Relaxed surfaces of Cu2GaAlS4 (I-4)

Miller indices refer to the conventional cell with roughly a = 5.4 Å, c = 10.5 Å. A slab's termination, or an adsorbate's site, needn't be the most stable one. Unless it was free, the lattice is the bulk crystal's, which may come from another functional.

A (101) slab (3 Al, 6 Cu, 3 Ga and 12 S atoms), relaxed in r2SCAN with the first 8 atoms held:
24
Lattice="5.3077 0 0 -2.6538 5.8783 0 0 0 27.7348" pbc="T T F"
S -1.338 4.054 11.806
Ga 0 2.284 12.377
S 3.999 0.5 12.974
Al 2.654 4.624 13.561
S 1.338 2.873 14.141
Cu 2.654 1.086 14.745
S -1.345 5.19 15.322
Cu 0 3.426 15.929
S 1.309 0.578 7.086
S 3.955 2.871 8.104
Ga -0.372 4.85 8.181
Al 0.009 1.209 8.762
S 1.408 5.272 9.461
Cu 2.715 3.438 9.954
S 1.297 1.724 10.58
Cu -0.008 5.834 11.173
S 3.96 1.665 16.546
Ga 2.649 5.785 17.101
S 1.382 3.962 17.691
Al 2.74 2.249 18.4
S 1.431 0.408 18.849
Cu -0.294 4.165 19.124
Cu -0.063 1.588 19.823
S 3.649 2.883 20.329

A (100) slab (4 Al, 8 Cu, 4 Ga and 16 S atoms), relaxed in r2SCAN:
32
Lattice="5.3077 0 0 0 10.4902 0 0 0 24.7336" pbc="T T F"
S 1.455 9.32 6.795
S 3.834 6.499 6.967
Al 2.577 8.026 8.053
Cu 0.241 9.892 8.47
Ga 5.002 5.863 8.627
Cu 2.584 2.739 9.297
S 1.167 1.209 9.71
S 4.228 3.99 9.731
S 1.482 6.602 9.664
S 3.902 9.107 9.665
Cu 0.001 7.812 10.919
Cu 2.668 5.166 11.009
Ga 2.654 10.448 10.992
Al 0.046 2.583 11.126
S 1.296 9.145 12.331
S 3.954 1.293 12.359
S 1.358 3.9 12.403
S 4.007 6.538 12.374
Al 2.608 7.828 13.607
Ga 0 5.203 13.742
Cu 5.294 10.411 13.724
Cu 2.653 2.566 13.815
S 1.487 6.454 15.024
S 3.734 9.235 15.002
S 1.171 1.357 15.069
S 4.06 3.862 15.068
Cu 0.07 7.984 15.437
Ga 2.96 0.618 16.107
Cu 2.412 4.647 16.264
Al 0.077 2.781 16.681
S 4.128 1.254 17.766
S 1.199 4.075 17.938

A (101) slab (3 Al, 6 Cu, 3 Ga and 12 S atoms), relaxed in r2SCAN with the first 8 atoms held:
24
Lattice="5.3077 0 0 -2.6538 5.8783 0 0 0 27.7445" pbc="T T F"
Cu 2.654 3.482 11.806
S 1.309 1.708 12.383
Cu 0 5.822 12.99
S -1.338 4.054 13.603
Ga 0 2.284 14.174
S 3.999 0.5 14.771
Al 2.654 4.624 15.358
S 1.338 2.873 15.939
S 1.018 4.022 7.389
Cu 2.574 5.358 7.896
Cu 2.364 2.725 8.598
S 1.406 0.636 8.899
Ga 0.099 4.655 9.344
S -1.274 2.914 10.047
Al -0.003 1.124 10.63
S 1.332 5.264 11.207
Cu 2.642 1.074 16.579
S -1.355 5.165 17.128
Cu 0.086 3.461 17.793
S 4.052 1.654 18.277
Ga 2.666 5.686 18.985
Al 2.25 2.054 19.493
S 1.294 4.024 19.649
S 1.326 0.487 20.653

A (110) slab (3 Al, 6 Cu, 3 Ga and 12 S atoms), relaxed in r2SCAN with the first 8 atoms held:
24
Lattice="6.4496 0 0 -2.0816 6.1044 0 0 0 23.5486" pbc="T T F"
Cu 0 0 10.844
S 0.02 2.3 10.823
Ga 2.184 3.052 10.844
S 2.198 5.343 10.864
Al 3.225 0 12.72
S 3.247 2.266 12.715
Cu -1.041 3.052 12.72
S -0.994 5.352 12.725
S 2.156 5.336 6.765
S -0.045 2.305 7.104
Ga 6.012 0.143 7.609
Cu 1.914 3.319 7.594
Cu 1.342 6.029 8.779
S 3.3 2.264 9.004
Al -1.032 3.094 8.955
S -0.945 5.356 8.962
S 2.236 5.302 14.534
Ga 0.001 0.046 14.605
S 0.097 2.325 14.614
Cu 2.418 2.962 14.799
Al 4.954 3.207 15.916
Cu 2.973 0.268 15.953
S -1.074 5.328 16.461
S 3.229 2.282 16.812

A (102) slab (6 Al, 12 Cu, 6 Ga and 24 S atoms), relaxed in r2SCAN with the first 16 atoms held:
48
Lattice="5.3077 0 0 0 14.9242 0 0 0 23.5027" pbc="T T F"
Cu 2.654 1.799 10.816
S 1.338 3.685 10.811
Al 2.654 5.53 10.816
S 1.345 7.38 10.816
Ga 2.654 9.261 10.816
S 1.316 11.121 10.837
Cu 2.654 12.992 10.816
S 1.309 14.858 10.801
S 3.97 1.772 12.702
Cu 0 3.643 12.681
S 3.963 5.508 12.666
Cu 0 7.374 12.681
S 3.992 9.26 12.676
Al 0 11.105 12.681
S 3.999 12.955 12.681
Ga 0 14.836 12.681
S 1.233 7.426 6.726
S 1.221 3.707 6.948
S 1.333 11.112 6.898
S 1.27 14.833 7.095
Cu 2.251 1.865 7.599
Cu 2.249 5.605 7.562
Al 2.164 9.144 7.582
Ga 2.277 12.958 7.715
Ga 0.079 3.743 8.831
Cu 0.254 7.39 8.772
S 3.951 9.253 8.929
Cu 0.09 11.087 8.853
Al 5.299 0.048 8.953
S 4.009 1.853 8.97
S 3.999 5.608 8.986
S 4.084 12.994 9.004
S 1.342 3.547 14.527
Ga 2.64 5.366 14.544
S 1.414 7.374 14.499
S 1.318 11.098 14.527
S 1.351 14.789 14.539
Al 2.732 1.704 14.659
Cu 2.761 9.242 14.652
Cu 2.864 12.996 14.711
Al 4.89 7.418 15.713
Cu 4.902 3.563 15.891
Cu 4.872 14.792 15.945
Ga 4.879 11.215 15.96
S 3.949 5.56 16.401
S 3.832 1.75 16.542
S 4 9.226 16.606
S 3.9 12.959 16.736
